Relaxed structures: amorphous Ta58Sc27Hf15 oxide

A learned potential made each cell by melting and quenching, and DFT then relaxed it at 0 K.

A cell of the glass, with its volume free (Hf5O67Sc8Ta18), relaxed in r2SCAN+rVV10:
98
Lattice="10.7613 0 0 0 10.7613 0 0 0 10.7613" pbc="T T T"
Ta 9.649 9.122 0.003
O 4.553 0.591 0.074
O 1.728 3.191 0.141
Ta 3.572 2.279 0.171
O 9.964 0.158 0.404
Ta 7.513 1.857 0.465
Ta 2.497 8.359 0.471
Ta 0.377 1.797 0.613
O 3.945 4.3 0.731
Sc 1.957 5.192 0.655
O 10.577 5.183 0.705
O 1.888 0.806 0.796
O 5.846 2.715 0.765
O 0.643 8.49 0.751
O 6.424 8.401 1.048
O 7.04 0.359 1.374
O 9.066 7.843 1.378
Sc 5.326 10.02 1.422
O 9.061 2.388 1.471
O 3.186 6.859 1.496
Sc 5.196 7.032 1.894
O 2.968 9.471 2.006
O 3.576 2.173 2.18
O 0.427 2.204 2.484
O 1.849 4.671 2.534
O 5.523 5.219 2.732
Sc 3.864 4.041 2.922
Ta 9.213 7.38 3.176
O 4.969 8.954 3.186
Sc 2.126 1.474 3.355
Ta 9.384 2.61 3.404
O 7.943 6.059 3.461
O 7.751 3.455 3.646
O 10.746 6.298 3.833
O 7.946 8.743 3.893
Ta 3.057 9.429 3.998
O 1.508 10.427 3.985
O 9.297 0.963 4.187
O 10.266 8.678 4.208
O 5.417 3.082 4.307
O 3.208 5.59 4.319
Ta 1.258 4.795 4.355
Ta 6.606 4.873 4.383
O 6.351 0.239 4.516
O 3.757 0.51 4.535
O 2.23 3.109 4.513
O 10.38 3.758 4.459
O 5.813 6.938 4.684
O 2.345 7.841 4.741
Hf 6.225 9.003 4.888
Hf 9.143 10.063 5.241
Ta 5.184 1.515 5.324
Ta 4.052 6.754 5.558
Sc 0.367 7.556 5.696
O 4.345 8.76 5.693
O 5.11 4.999 5.815
O 7.609 4.976 5.973
O 1.27 5.667 6.126
O 7.577 9.474 6.405
O 10.658 9.608 6.444
O 3.946 2.502 6.617
O 9.362 6.939 6.666
O 8.852 0.924 6.939
O 0.349 2.793 6.911
O 6.071 1.164 6.981
O 2.544 10.681 7.295
O 3.735 6.296 7.393
Sc 2.147 2.008 7.503
O 1.461 7.849 7.464
Hf 4.467 4.214 7.567
Ta 8.057 5.984 7.556
O 6.691 7.229 7.877
Ta 9.746 2.262 7.967
Ta 0.997 9.782 8.013
Hf 7.266 10.711 8.013
O 8.841 4.02 8.105
O 2.518 4.201 8.122
Ta 1.752 6.013 8.125
O 0.292 0.781 8.534
O 6.219 4.76 8.545
O 5.625 9.684 8.541
O 0.166 5.367 8.814
O 10.389 8.856 9.116
Sc 3.837 10.46 9.114
O 2.893 1.529 9.245
O 7.787 1.399 9.414
O 4.625 3.218 9.429
O 8.52 6.308 9.51
O 2.153 9.447 9.582
Hf 6.251 8.102 9.738
O 7.921 9.31 9.726
O 10.135 2.793 9.889
O 2.247 6.675 9.892
Ta 9.508 4.772 10.042
Ta 5.834 4.429 10.408
O 4.356 8.767 10.521
O 7.734 4.038 10.73
O 5.646 6.283 10.716

A cell of the glass, with its volume free (Hf4O69Sc9Ta19), relaxed in r2SCAN+rVV10:
101
Lattice="10.9712 0 0 0 10.9712 0 0 0 10.9712" pbc="T T T"
Ta 7.791 5.43 0.118
Ta 0.753 5.493 0.13
O 10.106 0.809 0.363
O 7.504 1.182 0.545
Ta 0.336 8.556 0.51
O 5.271 2.506 0.707
Sc 8.48 10.384 0.715
O 9.527 5.267 0.787
O 3.98 10.801 0.992
O 4.871 7.542 1.058
O 6.578 9.744 1.222
O 7.611 7.029 1.274
O 1.264 4.155 1.416
O 0.354 6.804 1.544
Ta 3.556 9.121 1.502
Ta 6.96 2.53 1.76
O 1.748 8.771 1.814
O 9.915 8.988 1.756
O 6.682 4.5 2.04
Sc 10.423 1.554 2.247
Ta 6.496 8.238 2.343
Sc 9.452 6.877 2.407
O 8.799 2.868 2.485
O 1.834 1.735 2.56
O 8.902 0.151 2.709
O 4.051 4.259 2.764
Ta 2.281 3.655 2.969
O 4.767 8.786 3.09
O 0.309 10.908 3.236
O 6.474 1.698 3.329
O 7.993 8.697 3.375
O 2.995 10.162 3.5
O 8.982 5.451 3.566
O 6.054 6.689 3.592
Ta 5.661 4.947 3.661
O 10.903 2.971 3.804
Ta 9.796 9.74 3.804
O 10.167 7.773 4.149
Ta 1.917 0.626 4.18
Ta 9.196 3.781 4.259
O 1.762 4.806 4.279
O 2.788 2.434 4.695
O 7.067 4.175 4.687
O 5.935 10.274 4.753
Ta 4.276 9.471 4.964
Hf 7.138 0.813 5.203
O 0.366 9.567 5.318
O 9 10.648 5.331
O 4.649 4.904 5.428
O 4.039 7.617 5.383
O 8.462 2.426 5.542
O 0.695 1.198 5.611
Sc 0.962 3.355 5.697
O 3.091 10.88 5.738
O 10.261 4.548 5.767
O 5.849 2.175 5.999
Hf 10.93 7.634 5.997
Sc 4.046 2.95 6.33
O 1.711 6.928 6.263
Ta 3.39 6.124 6.465
Ta 7.053 3.742 6.73
Hf 10.63 10.895 6.775
O 2.543 4.356 6.897
O 8 5.287 6.862
O 4.771 9.515 6.951
O 7.087 0.139 7.246
O 0.241 3.056 7.548
O 10.338 8.942 7.504
O 10.205 6.534 7.575
O 3.141 1.916 7.717
Hf 9.824 4.521 7.825
Sc 3.253 10.93 7.816
O 5.577 4.02 7.923
O 7.779 8.444 8.042
O 8.302 3.073 8.055
O 1.224 10.83 8.103
O 3.813 6.51 8.209
Ta 6.15 9.583 8.323
O 9.773 0.655 8.512
Sc 1.934 3.318 8.714
Ta 9.354 7.856 8.823
Sc 7.792 1.201 8.858
O 4.681 10.578 9.21
O 5.944 1.857 9.301
O 5.578 8.039 9.331
O 0.194 4.606 9.504
O 8.468 6.164 9.483
Ta 0.297 0.534 9.809
O 3.562 3.727 9.837
O 7.191 10.446 9.774
Ta 5.359 3.565 9.942
O 1.355 1.959 10.072
O 0.115 7.236 10.07
Ta 4.25 6.994 10.18
O 9.568 9.153 10.259
O 5.678 5.497 10.472
O 3.2 8.51 10.584
O 7.443 3.628 10.702
O 2.504 5.992 10.691
O 1.149 10.064 10.656
Sc 5.553 0.437 10.867

A cell of the glass, with its volume free (Hf5O67Sc8Ta18), relaxed in r2SCAN+rVV10:
98
Lattice="10.8603 0 0 0 10.8603 0 0 0 10.8603" pbc="T T T"
O 4.474 5.085 0.148
Sc 6.854 2.628 0.208
O 8.826 9.045 0.194
O 0.448 10.145 0.337
Ta 4.64 9.617 0.361
O 10.754 2.028 0.547
O 2.855 10.198 0.59
O 6.797 6.604 0.793
Ta 7.609 10.566 0.827
O 5.722 0.417 0.986
O 10.275 7.229 1.167
O 0.081 4.899 1.304
Sc 1.572 0.688 1.54
O 8.427 3.667 1.625
Ta 10.357 9.199 1.561
Hf 5.435 5.599 1.785
O 5.873 3.403 1.884
Hf 10.331 3.175 2.115
O 4.811 9.12 2.207
O 8.798 10.161 2.322
O 7.42 1.42 2.425
O 1.26 2.409 2.673
Ta 0.09 6.178 2.788
O 3.385 1.111 2.922
Sc 5.395 1.26 2.865
O 0.474 8.178 3.043
O 0.425 10.477 2.961
O 1.934 6.048 3.18
Ta 7.437 3.37 3.268
O 4.481 6.72 3.255
O 6.622 5.165 3.416
O 6.997 7.69 3.535
O 3.853 3.943 3.769
O 10.666 4.478 3.758
O 9.252 2.314 3.877
O 9.436 6.728 3.887
O 6.192 10.531 3.898
Ta 2.676 2.559 3.97
Ta 5.488 8.751 3.958
Sc 8.255 0.38 4.052
O 6.13 2.575 4.463
Ta 3.017 6.739 4.588
O 8.388 4.473 4.71
Ta 7.765 6.319 4.651
O 9.346 9.615 4.74
Ta 0.363 9.225 4.759
O 3.901 8.454 4.951
O 1.152 2.865 5.267
O 1.447 7.643 5.251
Ta 10.014 3.397 5.52
O 1.364 10.629 5.509
Sc 4.988 4.053 5.605
O 3.334 1.955 5.666
O 3.167 5.366 5.884
O 5.972 5.928 5.874
O 6.438 8.715 5.859
O 7.903 0.401 6.023
O 10.414 1.642 6.442
O 8.347 6.92 6.398
O 8.491 3.083 6.614
O 10.711 4.927 6.575
O 10.396 8.56 6.621
Ta 1.571 1.352 6.658
Hf 8.402 9.374 6.675
Ta 5.924 7.368 7.246
Hf 10.202 6.738 7.392
O 4.981 3.564 7.542
Sc 1.912 4.801 7.54
O 3.091 0.55 7.701
Ta 8.532 1.416 7.69
O 4.211 7.771 7.679
O 1.761 2.869 7.912
O 9.072 10.503 8.128
O 7.259 8.467 8.23
O 6.796 1.41 8.343
Sc 4.863 1.555 8.332
O 1.154 6.579 8.273
O 0.808 0.66 8.475
O 3.455 5.443 8.686
O 6.231 6.275 8.83
O 9.641 2.389 8.942
O 2.047 8.935 8.978
O 9.381 6.743 9.232
Ta 2.902 7.235 9.317
Ta 5.23 4.487 9.368
Ta 2.377 10.722 9.423
Ta 0.527 2.432 9.61
O 0.704 4.297 9.605
O 4.376 10.704 9.556
O 7.006 4.179 9.939
O 4.98 2.655 9.99
Hf 7.609 7.545 10.096
Sc 0.158 6.051 10.428
O 4.301 7.918 10.438
O 2.136 1.536 10.462
O 8.17 1.055 10.674
O 6.522 9.258 10.66
O 1.918 6.794 10.819

A cell of the glass, with its volume free (Hf5O71Sc9Ta19), relaxed in r2SCAN+rVV10:
104
Lattice="11.067 0 0 0 11.067 0 0 0 11.067" pbc="T T T"
O 3.298 4.669 0.044
O 2.659 11.029 0.045
O 1.441 8.45 0.134
O 10.176 2.4 0.233
O 6.428 5.881 0.166
O 5.293 0.602 0.551
O 8.883 6.612 0.582
O 6.711 8.337 0.7
Ta 3.128 9.098 0.741
O 4.29 7.612 0.924
O 4.508 2.974 1.32
Sc 11.021 9.373 1.315
Hf 3.572 1.201 1.439
O 9.044 9.534 1.543
O 1.902 2.739 1.576
O 10.96 0.448 1.795
Ta 6.026 6.85 1.846
Ta 11.041 2.361 1.932
Ta 3.223 4.355 2.081
O 10.469 4.465 2.058
O 4.028 10.17 2.125
O 2.115 5.819 2.215
Ta 9.574 6.054 2.245
O 10.829 7.453 2.242
Sc 8.757 0.243 2.301
O 4.828 5.42 2.331
O 1.782 9.279 2.416
O 9.18 2.19 2.813
O 7.578 6.054 2.924
O 5.709 8.126 3.224
O 3.161 1.053 3.387
Sc 1.536 7.354 3.363
O 7.331 10.529 3.479
O 0.443 2.415 3.858
Ta 3.062 10.021 3.861
O 3.018 3.881 4.007
O 9.788 0.081 4.275
O 9.702 6.183 4.342
O 3.089 8.243 4.326
Ta 6.453 9.312 4.493
Hf 9.655 2.227 4.82
O 0.378 8.278 4.785
O 4.793 10.238 4.83
O 1.537 10.75 4.798
Sc 2.151 1.952 4.869
Hf 7.805 5.736 5.08
O 1.362 6.08 5.078
O 8.526 3.818 5.266
O 7.198 7.698 5.269
Ta 10.824 10.042 5.353
O 4.555 5.9 5.544
Ta 2.89 5.123 5.564
Ta 10.615 6.898 6.028
O 9.485 8.747 6.064
O 3.468 1.075 6.153
O 8.477 1.452 6.262
O 0.042 2.522 6.353
O 6.528 4.839 6.428
O 6.814 9.925 6.414
O 2.654 3.422 6.472
Sc 5.111 10.984 6.748
O 8.779 6.493 6.795
O 5.573 2.143 6.886
O 10.931 5.147 6.914
O 10.934 10.905 6.934
Sc 7.375 2.999 7.024
Hf 7.842 8.351 7.327
O 3.128 5.711 7.472
O 0.399 7.722 7.517
O 3.646 9.888 7.503
Ta 3.757 2.272 7.64
Ta 5.242 5.797 7.576
O 5.855 7.519 7.644
Sc 9.239 0.411 7.823
Ta 10.877 3.543 7.885
O 8.75 9.692 8.547
O 2.368 1.336 8.583
O 9.006 3.995 8.599
O 7.619 1.502 8.67
O 4.305 3.81 8.742
O 4.765 0.788 8.819
O 10.159 1.898 8.858
O 1.351 3.879 8.945
O 6.672 5.061 8.876
O 1.22 9.656 8.958
Ta 2.809 10.563 9.01
Ta 2.734 5.161 9.396
O 4.461 6.239 9.432
O 10.04 6.484 9.367
O 7.632 7.582 9.421
Ta 0.354 7.925 9.425
O 6.437 9.879 9.692
O 1.599 6.532 9.76
Ta 8.337 5.772 9.88
O 3.893 9.174 10.019
Ta 6.271 0.681 10.087
Ta 8.697 2.543 10.147
Sc 5.547 7.899 10.057
O 6.653 2.632 10.541
O 10.209 8.915 10.524
Sc 5.44 4.235 10.641
Hf 8.224 9.286 10.712
O 8.135 0.454 11.019
O 8.472 4.229 11.01

A cell of the glass, with its volume free (Hf5O71Sc9Ta19), relaxed in r2SCAN+rVV10:
104
Lattice="10.8807 0 0 0 10.8807 0 0 0 10.8807" pbc="T T T"
Sc 7.054 8.711 0.033
Ta 3.149 2.744 0.633
O 3.546 4.598 0.584
O 3.212 0.628 0.776
O 7.203 5.261 0.902
O 10.11 2.93 1.036
O 9.98 0.489 1.115
Ta 5.19 5.688 1.167
Ta 8.841 4.322 1.494
O 6.11 7.453 1.458
O 6.756 0.963 1.577
Hf 10.722 9.407 1.621
O 1.568 2.725 1.768
O 7.976 9.191 1.756
O 3.482 9.336 1.888
O 3.797 6.676 2.043
Ta 0.12 1.63 2.273
O 1.256 0.045 2.372
O 3.958 2.178 2.409
O 1.038 7.943 2.35
O 7.668 3.315 2.463
O 5.307 4.431 2.592
Sc 8.196 0.046 2.742
Hf 5.947 2.365 2.838
Ta 3.254 0.302 2.85
O 9.553 5.281 2.896
Ta 2.738 7.921 3.044
Hf 7.043 8.008 3.238
O 9.992 10.068 3.434
O 5.01 0.215 3.531
O 9.782 1.982 3.645
O 9.115 7.698 3.748
O 7.36 1.453 4.098
O 7.152 6.119 4.056
Sc 4.002 4.675 4.174
O 2.694 6.318 4.246
O 7.272 9.764 4.2
O 2.799 9.396 4.295
O 2.532 1.319 4.357
O 5.257 7.905 4.449
Ta 8.925 6.022 4.647
O 5.031 2.829 4.77
O 10.648 5.209 5.194
Sc 9.946 9.127 5.208
Hf 6.109 0.277 5.263
Ta 8.83 2.256 5.371
O 2.49 4.05 5.436
O 8.134 4.048 5.469
O 0.777 7.718 5.465
O 5.03 5.34 5.727
Ta 1.423 5.829 5.729
O 9.187 0.332 6.009
Ta 3.255 2.118 5.983
O 10.599 2.526 5.99
Ta 4.957 7.246 6.168
O 8.881 7.368 6.191
O 0.641 10.289 6.192
O 4.351 0.572 6.285
Sc 2.226 8.993 6.286
Sc 6.172 3.703 6.398
O 7.148 1.769 6.481
O 2.949 6.933 6.718
O 6.748 10.048 6.756
O 4.255 8.88 6.944
Ta 0.087 0.979 7.104
O 1.864 1.675 7.157
O 6.473 7.141 7.223
O 4.387 3.047 7.276
O 0.941 5.68 7.596
O 9.327 9.525 7.875
Ta 7.907 0.25 7.953
O 9.251 1.725 7.989
Ta 8.236 7.744 8.044
O 8.696 5.428 8.216
O 1.455 8.498 8.256
Sc 5.148 10.099 8.302
O 6.45 4.033 8.375
O 3.526 5.387 8.566
O 6.188 0.906 8.672
O 10.035 7.419 8.771
Ta 2.401 6.81 8.864
O 7.18 9.242 8.885
O 0.171 0.282 8.979
O 3.288 10.511 9.01
Hf 4.465 3.792 9.141
Ta 10.518 5.309 9.083
O 10.777 3.504 9.191
Ta 10.845 9.217 9.31
O 2.812 2.674 9.698
Ta 7.451 5.018 9.743
O 7.522 7.022 9.761
O 8.33 0.441 9.895
Sc 9.761 1.9 10.048
O 5.512 5.422 10.134
O 1.117 6.162 10.075
O 3.415 7.85 10.059
O 7.991 3.165 10.397
O 5.286 9.762 10.53
Sc 6.689 1.498 10.563
O 9.391 5.326 10.687
Ta 3.347 9.772 10.679
O 9.722 8.888 10.8
O 1.272 9.475 10.831
O 5.125 2.703 10.874

A cell of the glass, with its volume free (Hf5O71Sc9Ta19), relaxed in r2SCAN+rVV10:
104
Lattice="11.2515 0 0 0 11.2515 0 0 0 11.2515" pbc="T T T"
O 7.928 3.086 0.043
O 4.876 8.37 0.013
Sc 5.863 10.031 0.028
Ta 0.589 8.249 0.142
O 10.033 9.089 0.074
O 3.932 11.11 0.073
O 11.047 0.987 0.247
O 10.685 3.927 0.243
O 1.23 10.065 0.232
Sc 3.387 3.865 0.259
O 1.334 6.328 0.479
O 2.657 1.8 0.828
Hf 5.637 6.703 0.871
O 4.999 3.047 1.112
O 8.608 0.505 1.177
Sc 9.906 2.372 1.212
O 7.651 7.562 1.261
Ta 4.544 1.173 1.401
Ta 6.927 3.407 1.623
O 2.33 4.238 1.894
O 6.466 5.138 1.873
O 3.859 6.544 1.976
O 5.752 10.712 1.952
O 1.001 8.129 2.096
Ta 1.775 5.893 2.365
O 6.376 1.733 2.519
O 8.526 3.343 2.561
Ta 7.569 0.137 2.776
O 0.082 5.482 2.947
O 3.744 9.01 2.884
O 0.058 10.833 2.879
O 3.814 0.872 3.051
O 10.701 2.418 3.053
Ta 8.029 7.476 3.222
O 8.001 9.584 3.154
O 5.997 7.372 3.261
O 9.903 7.946 3.299
Ta 0.104 9.103 3.606
Sc 9.912 4.373 3.688
O 8.454 5.772 3.738
Ta 4.159 7.409 3.779
O 8.768 0.793 4.045
Hf 4.611 10.491 3.954
O 2.608 6.168 4.122
Ta 10.781 0.938 4.259
O 1.387 1.459 4.485
O 6.455 10.981 4.544
O 1.581 8.85 4.701
O 3.644 3.349 5.107
O 10.334 10.145 5.094
O 4.404 8.828 5.219
O 7.904 7.957 5.283
Sc 8.06 10.013 5.372
O 3.509 0.007 5.472
O 10.625 4.085 5.485
O 4.503 6.359 5.648
Ta 2.663 1.805 5.794
O 10.453 1.227 6.095
Ta 3.212 4.987 6.074
O 10.297 6.986 6.21
Hf 2.306 9.768 6.347
O 1.577 5.813 6.578
O 1.423 0.321 6.836
O 1.786 3.228 6.777
Ta 10.943 5.314 6.792
Sc 5.13 7.956 6.943
Ta 8.443 6.969 6.981
O 6.616 9.457 7.041
O 0.521 9.258 7.16
O 8.793 10.64 7.235
Ta 10.862 10.873 7.222
O 8.983 5.241 7.393
O 6.586 6.479 7.468
O 3.657 1.546 7.587
O 3.53 9.025 7.624
O 3.978 4.678 7.76
O 6.225 0.933 8.19
Ta 7.254 10.543 8.45
O 8.74 7.958 8.502
Sc 2.514 3.139 8.627
O 11.185 4.78 8.649
O 4.502 7.143 8.763
O 6.459 3.909 8.85
Ta 5.657 5.631 9.069
O 10.819 10.925 9.103
Ta 4.36 0.697 9.17
O 5.345 10.149 9.276
O 2.731 10.917 9.315
O 8.468 0.829 9.425
O 1.333 1.844 9.573
Sc 3.526 8.737 9.609
Hf 7.077 2.231 9.673
O 4.032 2.42 9.924
O 1.686 8.059 9.913
O 2.071 4.456 10.125
O 7.735 9.754 10.219
O 6.893 6.51 10.26
Ta 0.298 5.142 10.456
O 10.453 6.775 10.615
Sc 8.601 7.702 10.557
Hf 9.668 10.975 10.727
O 5.987 1.008 10.829
O 4.739 5.325 10.811
Ta 1.726 0.603 10.882
